Relaxed structures from a DFT study of these cases:
- bulk wurtzite AlN; stress-free
- bulk AlB2-type ZrB2; stress-free
- a shorted capacitor of wurtzite AlN (0001) between Zr-ended ZrB2(0001) electrodes; 8 cation planes thick, AlB2-type ZrB2 strained to fit the film, abrupt single-domain model

They can include metastable forms, forms that only their symmetry keeps from distorting, and reference structures, such as a clean host or a free molecule. Many lattices were held, and may come from another functional. Learned potentials proposed many of the starting structures, and made any amorphous part.

A periodic stack of film and electrode (8 Al, 6 B, 8 N and 4 Zr atoms), relaxed in r2SCAN+rVV10 with its third lattice vector free:
26
Lattice="3.1007 0 0 -1.5503 2.6853 0 1.5367 0.9036 33.0571" pbc="T T T"
N 1.549 2.691 1.85
Al 1.549 0.901 2.465
N 1.55 0.901 4.343
Al 1.55 2.691 4.961
N 1.55 2.69 6.839
Al 1.55 0.9 7.455
N 1.551 0.9 9.332
Al 1.551 2.69 9.948
N 1.551 2.689 11.826
Al 1.551 0.899 12.443
N 1.551 0.898 14.321
Al 1.551 2.688 14.939
N 1.55 2.687 16.815
Al 1.55 0.897 17.454
Zr 1.545 2.69 19.92
B 1.543 0.901 21.661
B 3.094 1.795 21.658
Zr 1.542 2.69 23.462
B 1.539 0.901 25.253
B 3.092 1.794 25.261
Zr 1.54 2.691 27.052
B 1.539 0.904 28.83
B 3.09 1.799 28.849
Zr 1.537 2.696 30.576
N 3.084 1.803 32.386
Al 1.534 0.908 33.033
